Relaxed crystal structures

Pd5InTe2 (I4/mmm), relaxed in r2SCAN:
{"group": "I4/mmm", "cell": {"a": 4.009, "c": 19.871}, "sites": [["In", "2a", 0, 0, 0], ["Pd", "2b", 0, 0, 0.5], ["Pd", "8g", 0, 0.5, 0.1026], ["Te", "4e", 0, 0, 0.1905]]}
